Relaxed structures from a DFT study of Al on Hf's site next to a vacancy of O in HfO2 (P21/c)

They can include metastable forms and reference structures, such as a clean host or a free molecule. Learned potentials proposed many of the starting structures, and made any amorphous part.

A periodic cell (AlHf47O95, charge +1), relaxed in r2SCAN:
143
Lattice="-4.2421 10.3633 -5.2226 4.2421 10.3633 5.2226 11.0983 -5.1817 -5.2226" pbc="T T T"
Hf 7.69 7.643 -9.072
O 6.401 6.543 -7.959
O 6.715 9.122 -7.749
O 6.626 4.028 -7.574
O 8.462 1.742 -7
O 3.422 6.861 -7.044
Hf 5.161 7.913 -6.755
Hf 5.078 2.811 -6.729
Hf -0.005 8.009 -6.742
Hf 7.285 0.216 -6.306
Hf 2.198 5.398 -6.311
Hf 2.226 10.552 -6.305
Hf 7.319 10.567 -6.323
O 8.937 4.362 -6.085
O 9.013 -0.851 -6.042
O 3.881 4.265 -5.989
Al 7.213 5.036 -6.014
O 9.008 9.368 -5.998
O -1.203 9.509 -6.011
O 3.945 9.459 -6.041
O 10.843 -3.826 -5.375
O 5.756 6.369 -5.406
O 10.848 6.557 -5.357
O 5.724 1.33 -5.32
O 10.848 1.361 -5.34
O 0.626 6.521 -5.337
O 0.64 11.687 -5.324
O 5.762 11.677 -5.346
O 10.846 11.71 -5.327
O 1.115 9.034 -5.108
O 6.239 8.966 -5.133
O 6.242 3.82 -5.049
O 8.068 6.115 -4.679
O 8.034 0.866 -4.399
O 2.93 6.061 -4.415
O 2.958 11.216 -4.411
O 8.066 11.217 -4.432
O -2.189 11.266 -4.361
Hf 9.733 4.99 -4.175
Hf 9.743 -0.195 -4.135
Hf 4.631 4.97 -4.124
Hf 4.677 10.119 -4.147
Hf 9.763 10.137 -4.119
Hf -0.47 10.165 -4.13
Hf 9.816 15.364 -4.057
Hf 6.89 7.504 -3.759
Hf 6.86 2.352 -3.658
Hf 11.968 2.387 -3.698
Hf 11.986 7.546 -3.69
Hf 1.751 7.567 -3.697
Hf 1.793 12.719 -3.719
Hf 6.89 12.729 -3.702
Hf 11.977 12.757 -3.665
O 8.636 -1.747 -3.427
O 3.464 3.461 -3.383
O 8.566 3.509 -3.41
O -1.638 8.647 -3.42
O 3.475 8.645 -3.413
O 8.584 8.63 -3.414
O 3.481 13.828 -3.417
O 8.622 13.823 -3.413
O -1.662 13.747 -3.277
O 5.297 1.241 -2.704
O 10.406 1.264 -2.728
O 5.308 6.444 -2.745
O 10.405 6.426 -2.75
O 0.179 6.461 -2.723
O 5.302 11.619 -2.737
O 10.409 11.624 -2.715
O 0.166 11.655 -2.71
O 5.314 16.809 -2.721
O 5.813 -1.267 -2.499
O 0.672 3.944 -2.512
O 5.773 3.918 -2.465
O 10.914 3.915 -2.492
O 0.67 9.13 -2.498
O 5.801 9.097 -2.511
O 10.893 9.102 -2.501
O 0.718 14.326 -2.48
O 5.801 14.286 -2.501
O 7.656 6.812 -1.888
O 2.485 1.713 -1.791
O 7.63 1.713 -1.792
O 12.739 1.692 -1.811
O 2.513 6.895 -1.805
O 12.716 6.906 -1.812
O 2.485 12.102 -1.798
O 7.622 12.057 -1.826
O 2.514 17.298 -1.803
Hf -0.916 2.826 -1.563
Hf 4.209 2.795 -1.502
Hf 9.345 2.814 -1.518
Hf -0.938 8.032 -1.523
Hf 4.233 7.988 -1.533
Hf 9.327 7.97 -1.531
Hf 4.228 13.176 -1.522
Hf -0.689 13.267 -1.486
Hf 1.317 0.213 -1.082
Hf 1.311 5.429 -1.103
Hf 6.439 5.385 -1.083
Hf 11.572 5.38 -1.079
Hf 1.335 10.576 -1.091
Hf 6.435 10.573 -1.1
Hf 1.364 15.829 -1.067
O 8.147 4.289 -0.78
O 13.291 4.317 -0.774
O 3.037 9.486 -0.808
O 8.139 9.453 -0.799
O 3.054 14.701 -0.81
O 2.993 4.265 -0.745
O 4.849 6.49 -0.113
O 10.003 6.504 -0.115
O 4.86 11.688 -0.125
O 5.333 3.841 0.142
O 10.477 3.841 0.117
O 0.21 3.878 0.06
O 5.349 9.016 0.115
O 10.471 9.024 0.112
O 0.181 9.063 0.106
O 0.289 14.249 0.119
O 5.353 14.207 0.112
O 0.243 19.418 0.176
O 2.043 6.032 0.823
O 7.194 6.077 0.793
O 12.329 6.053 0.82
O 2.051 11.219 0.811
O 7.181 11.237 0.796
O 2.068 16.451 0.824
Hf 3.759 4.963 1.098
Hf 8.909 4.967 1.091
Hf 3.781 10.143 1.091
Hf 8.896 10.14 1.087
Hf 3.795 15.343 1.087
Hf 6.001 7.558 1.523
Hf 11.137 7.552 1.522
Hf 6.001 12.732 1.519
O 2.595 8.641 1.81
O 7.713 8.659 1.822
O 2.598 13.831 1.785
O 4.435 6.442 2.499
O 4.424 11.624 2.483
O 4.909 9.109 2.747
Hf 3.335 7.998 3.719

A periodic cell (AlHf47O95, net moment 1 μB), relaxed in r2SCAN:
143
Lattice="-4.2421 10.3633 -5.2226 4.2421 10.3633 5.2226 11.0983 -5.1817 -5.2226" pbc="T T T"
Hf 7.729 7.586 -8.978
O 6.204 6.572 -8.05
O 6.692 9.131 -7.73
O 6.648 4.057 -7.58
O 8.472 1.731 -7.01
O 3.397 6.879 -7.032
Hf 5.159 7.912 -6.76
Hf 5.099 2.826 -6.736
Hf -0.018 7.997 -6.742
Hf 7.299 0.217 -6.303
Hf 2.198 5.401 -6.309
Hf 2.222 10.553 -6.3
Hf 7.311 10.576 -6.319
O 9.026 -0.862 -6.034
O 3.894 4.28 -6.001
O 8.954 4.323 -6.044
Al 7.263 5.051 -5.996
O 9.012 9.439 -6.017
O -1.2 9.499 -6.017
O 3.936 9.467 -6.033
O 10.86 -3.847 -5.382
O 5.797 6.372 -5.423
O 10.839 6.53 -5.357
O 5.732 1.33 -5.325
O 10.849 1.35 -5.336
O 0.625 6.517 -5.334
O 0.635 11.692 -5.329
O 5.753 11.683 -5.339
O 10.843 11.705 -5.332
O 6.256 3.817 -5.061
O 1.114 9.029 -5.104
O 6.232 8.97 -5.124
O 8.054 6.039 -4.56
O 8.049 0.867 -4.407
O 2.94 6.059 -4.414
O -2.18 11.244 -4.384
O 2.95 11.22 -4.406
O 8.056 11.219 -4.417
Hf 9.76 4.972 -4.155
Hf 9.764 -0.216 -4.127
Hf 4.649 4.969 -4.136
Hf 4.671 10.123 -4.147
Hf 9.769 10.143 -4.128
Hf -0.463 10.156 -4.128
Hf 9.806 15.374 -4.073
Hf 6.898 7.504 -3.76
Hf 6.875 2.348 -3.666
Hf 11.978 2.38 -3.7
Hf 1.753 7.56 -3.694
Hf 11.982 7.555 -3.703
Hf 1.775 12.73 -3.71
Hf 6.893 12.735 -3.696
Hf 11.984 12.756 -3.674
O 8.594 -1.713 -3.414
O 3.48 3.454 -3.407
O 8.584 3.478 -3.404
O -1.631 8.639 -3.416
O 3.474 8.643 -3.415
O 8.598 8.62 -3.432
O -1.637 13.817 -3.377
O 3.483 13.828 -3.419
O 8.626 13.824 -3.413
O 5.309 6.447 -2.759
O 5.304 1.243 -2.711
O 10.411 1.267 -2.726
O 0.182 6.447 -2.722
O 10.412 6.435 -2.742
O 0.184 11.636 -2.723
O 5.307 11.622 -2.734
O 10.415 11.637 -2.719
O 5.305 16.805 -2.721
O 5.796 -1.265 -2.494
O 0.676 3.934 -2.504
O 5.785 3.924 -2.48
O 10.915 3.923 -2.493
O 0.673 9.119 -2.493
O 5.8 9.103 -2.509
O 10.897 9.112 -2.498
O 0.689 14.301 -2.493
O 5.801 14.29 -2.498
O 7.639 6.852 -1.859
O 2.496 1.718 -1.798
O 7.626 1.715 -1.786
O 12.732 1.71 -1.805
O 2.509 6.901 -1.805
O 12.721 6.911 -1.81
O 2.498 12.095 -1.802
O 7.625 12.075 -1.813
O 2.504 17.277 -1.803
Hf -0.898 2.814 -1.539
Hf 4.219 2.802 -1.513
Hf 9.346 2.812 -1.517
Hf -0.926 8.02 -1.515
Hf 4.231 7.994 -1.534
Hf 9.33 7.978 -1.531
Hf -0.828 13.208 -1.528
Hf 4.226 13.176 -1.525
Hf 1.322 0.217 -1.088
Hf 1.317 5.414 -1.093
Hf 6.442 5.393 -1.091
Hf 11.568 5.393 -1.082
Hf 1.328 10.585 -1.094
Hf 6.439 10.579 -1.102
Hf 1.331 15.787 -1.08
O 3.028 4.3 -0.791
O 8.155 4.302 -0.793
O 13.285 4.322 -0.79
O 3.04 9.492 -0.809
O 8.149 9.472 -0.809
O 3.045 14.69 -0.809
O 4.868 6.509 -0.126
O 9.987 6.511 -0.118
O 4.866 11.695 -0.125
O 5.352 3.845 0.124
O 10.477 3.842 0.117
O 0.236 3.858 0.098
O 0.211 9.047 0.107
O 5.353 9.026 0.116
O 10.47 9.026 0.114
O 0.256 14.227 0.116
O 5.352 14.211 0.115
O 0.243 19.408 0.164
O 12.3 6.05 0.815
O 2.06 6.052 0.81
O 7.189 6.065 0.798
O 2.054 11.229 0.806
O 7.18 11.231 0.801
O 2.058 16.437 0.817
Hf 3.778 4.965 1.089
Hf 8.908 4.968 1.089
Hf 3.782 10.145 1.087
Hf 8.898 10.142 1.087
Hf 3.784 15.337 1.09
Hf 6 7.555 1.522
Hf 11.129 7.558 1.528
Hf 6.005 12.735 1.517
O 2.601 8.646 1.809
O 7.714 8.649 1.813
O 2.601 13.828 1.794
O 4.432 6.441 2.496
O 4.431 11.623 2.478
O 4.913 9.108 2.742
Hf 3.338 8.002 3.719

A periodic cell (AlHf47O95, charge -1), relaxed in r2SCAN:
143
Lattice="-4.2421 10.3633 -5.2226 4.2421 10.3633 5.2226 11.0983 -5.1817 -5.2226" pbc="T T T"
Hf 7.716 7.52 -8.922
O 6.042 6.605 -8.122
O 6.669 9.135 -7.717
O 6.685 4.121 -7.537
O 8.498 1.731 -7.02
O 8.398 6.816 -7.019
O 3.371 6.913 -7.027
Hf 5.144 7.927 -6.757
Hf 5.152 2.881 -6.689
Hf -0.023 7.985 -6.745
Hf 7.322 0.232 -6.307
Hf 2.209 5.414 -6.303
Hf 2.221 10.566 -6.302
Hf 7.302 10.582 -6.31
Al 7.502 5.398 -6.2
O 9.031 -0.867 -6.034
O 3.922 4.326 -6.031
O 9.002 4.319 -6.017
O -1.197 9.484 -6.027
O 3.932 9.485 -6.026
O 9.016 9.485 -6.018
O 10.874 -3.859 -5.388
O 5.867 6.379 -5.443
O 10.858 1.345 -5.334
O 5.776 1.375 -5.333
O 0.613 6.515 -5.334
O 10.854 6.509 -5.338
O 0.632 11.698 -5.337
O 5.747 11.689 -5.334
O 10.845 11.701 -5.338
O 1.118 9.022 -5.105
O 6.229 8.98 -5.113
O 8.072 6.019 -4.452
O 8.059 0.879 -4.418
O 2.954 6.069 -4.437
O -2.163 11.236 -4.434
O 2.939 11.221 -4.396
O 8.053 11.228 -4.4
Hf 4.714 4.941 -4.17
Hf 9.766 -0.218 -4.124
Hf 9.769 4.95 -4.132
Hf -0.451 10.148 -4.136
Hf 4.67 10.136 -4.139
Hf 9.78 10.157 -4.126
Hf 9.779 15.373 -4.085
Hf 6.846 2.377 -3.709
Hf 11.987 2.373 -3.696
Hf 1.771 7.544 -3.696
Hf 6.908 7.511 -3.749
Hf 11.984 7.556 -3.706
Hf 1.757 12.737 -3.698
Hf 6.913 12.754 -3.676
Hf 11.997 12.757 -3.678
O 8.558 -1.675 -3.404
O 3.477 3.481 -3.41
O 8.585 3.453 -3.416
O -1.624 8.649 -3.41
O 3.482 8.644 -3.413
O 8.61 8.629 -3.433
O -1.659 13.81 -3.391
O 3.476 13.831 -3.421
O 8.63 13.847 -3.407
O 5.327 6.457 -2.759
O 5.299 1.256 -2.729
O 10.412 1.269 -2.723
O 0.192 6.439 -2.723
O 10.421 6.442 -2.728
O 0.184 11.617 -2.724
O 5.317 11.635 -2.731
O 10.436 11.657 -2.721
O 5.3 16.808 -2.724
O 5.781 -1.253 -2.494
O 0.68 3.928 -2.5
O 5.812 3.942 -2.526
O 10.909 3.921 -2.491
O 0.686 9.111 -2.491
O 5.805 9.12 -2.504
O 10.909 9.123 -2.497
O 0.656 14.269 -2.493
O 5.796 14.3 -2.495
O 2.514 1.718 -1.814
O 7.6 1.737 -1.775
O 12.728 1.721 -1.795
O 2.517 6.892 -1.802
O 7.631 6.898 -1.821
O 12.729 6.91 -1.807
O 2.506 12.089 -1.804
O 7.633 12.116 -1.785
O 2.496 17.259 -1.807
Hf -0.887 2.811 -1.528
Hf 4.228 2.812 -1.535
Hf 9.327 2.804 -1.52
Hf -0.905 8.024 -1.507
Hf 4.241 7.994 -1.536
Hf 9.34 7.995 -1.529
Hf -0.97 13.124 -1.521
Hf 4.226 13.18 -1.527
Hf 1.333 0.221 -1.096
Hf 1.321 5.402 -1.084
Hf 6.446 5.409 -1.098
Hf 11.556 5.401 -1.085
Hf 1.33 10.585 -1.092
Hf 6.454 10.603 -1.107
Hf 1.304 15.752 -1.093
O 3.033 4.293 -0.79
O 8.163 4.322 -0.808
O 13.277 4.325 -0.801
O 3.05 9.492 -0.809
O 8.169 9.508 -0.818
O 3.035 14.681 -0.807
O 4.869 6.511 -0.124
O 9.972 6.525 -0.118
O 4.873 11.702 -0.126
O 0.233 3.842 0.113
O 5.361 3.848 0.106
O 10.473 3.847 0.12
O 0.246 9.032 0.117
O 5.364 9.029 0.116
O 10.47 9.042 0.114
O 0.232 14.208 0.115
O 5.352 14.218 0.114
O 0.239 19.401 0.164
O 2.065 6.043 0.818
O 7.183 6.058 0.801
O 12.27 6.054 0.802
O 2.072 11.234 0.807
O 7.186 11.237 0.805
O 2.052 16.432 0.811
Hf 3.775 4.942 1.099
Hf 8.908 4.97 1.088
Hf 3.792 10.144 1.084
Hf 8.897 10.147 1.089
Hf 3.78 15.338 1.088
Hf 5.996 7.548 1.522
Hf 11.122 7.57 1.528
Hf 6.013 12.747 1.514
O 2.611 8.642 1.808
O 7.717 8.645 1.8
O 2.606 13.828 1.797
O 4.426 6.428 2.494
O 4.444 11.622 2.474
O 4.917 9.1 2.74
Hf 3.34 8.003 3.721
